Relaxed structures: P63/mmc Ti(0001) on F-43m CdSe(110)

11 cells of Ti(0001) on 3 of CdSe(110), with [5-4-10] along [1-1-2]; the film is strained by +1.6% and −4.7% in the plane and +0.5% along its normal. The learned potential PET-MAD placed the film on the substrate, for up to three pairs of terminations. DFT then relaxed up to 6 Å on each side of the interface, with the rest of the substrate held and the rest of the film rigid, and the same atoms of each slab alone.

The strained slab of P63/mmc Ti(0001) alone (Ti55), relaxed in r2SCAN+rVV10:
55
Lattice="4.3211 6.1109 0 -8.6421 6.1109 0 0 0 22.4" pbc="T T F"
Ti 1.291 2.96 6.65
Ti -1.456 4.07 6.648
Ti -6.957 6.292 6.647
Ti -1.852 6.849 6.649
Ti -4.602 7.959 6.649
Ti 0.506 8.513 6.647
Ti -4.994 10.738 6.647
Ti -1.066 1.293 6.652
Ti -4.209 5.182 6.651
Ti 0.898 5.737 6.651
Ti -2.243 9.626 6.653
Ti -0.294 2.833 8.826
Ti -3.043 3.942 8.822
Ti 2.065 4.498 8.825
Ti -5.795 5.055 8.827
Ti -0.689 5.609 8.825
Ti -8.542 6.165 8.824
Ti -3.436 6.723 8.826
Ti 1.669 7.277 8.827
Ti -6.187 7.831 8.824
Ti -1.077 8.387 8.825
Ti -3.831 9.498 8.825
Ti -1.09 1.273 11.201
Ti 1.267 2.94 11.201
Ti -1.482 4.051 11.201
Ti -4.232 5.162 11.201
Ti 0.875 5.717 11.201
Ti -6.982 6.273 11.201
Ti -1.875 6.829 11.201
Ti -4.625 7.94 11.201
Ti 0.482 8.495 11.201
Ti -2.268 9.606 11.201
Ti -5.018 10.717 11.201
Ti -0.289 2.816 13.569
Ti -3.039 3.927 13.569
Ti 2.068 4.482 13.569
Ti -5.789 5.038 13.569
Ti -0.682 5.593 13.569
Ti -8.539 6.149 13.569
Ti -3.432 6.704 13.569
Ti 1.675 7.26 13.569
Ti -6.182 7.815 13.569
Ti -1.075 8.371 13.569
Ti -3.825 9.482 13.569
Ti -1.035 1.293 15.758
Ti 1.322 2.959 15.758
Ti -1.428 4.07 15.758
Ti -4.178 5.181 15.758
Ti 0.929 5.737 15.758
Ti -6.928 6.293 15.758
Ti -1.821 6.848 15.758
Ti -4.571 7.959 15.758
Ti 0.536 8.515 15.758
Ti -2.214 9.626 15.758
Ti -4.963 10.737 15.758
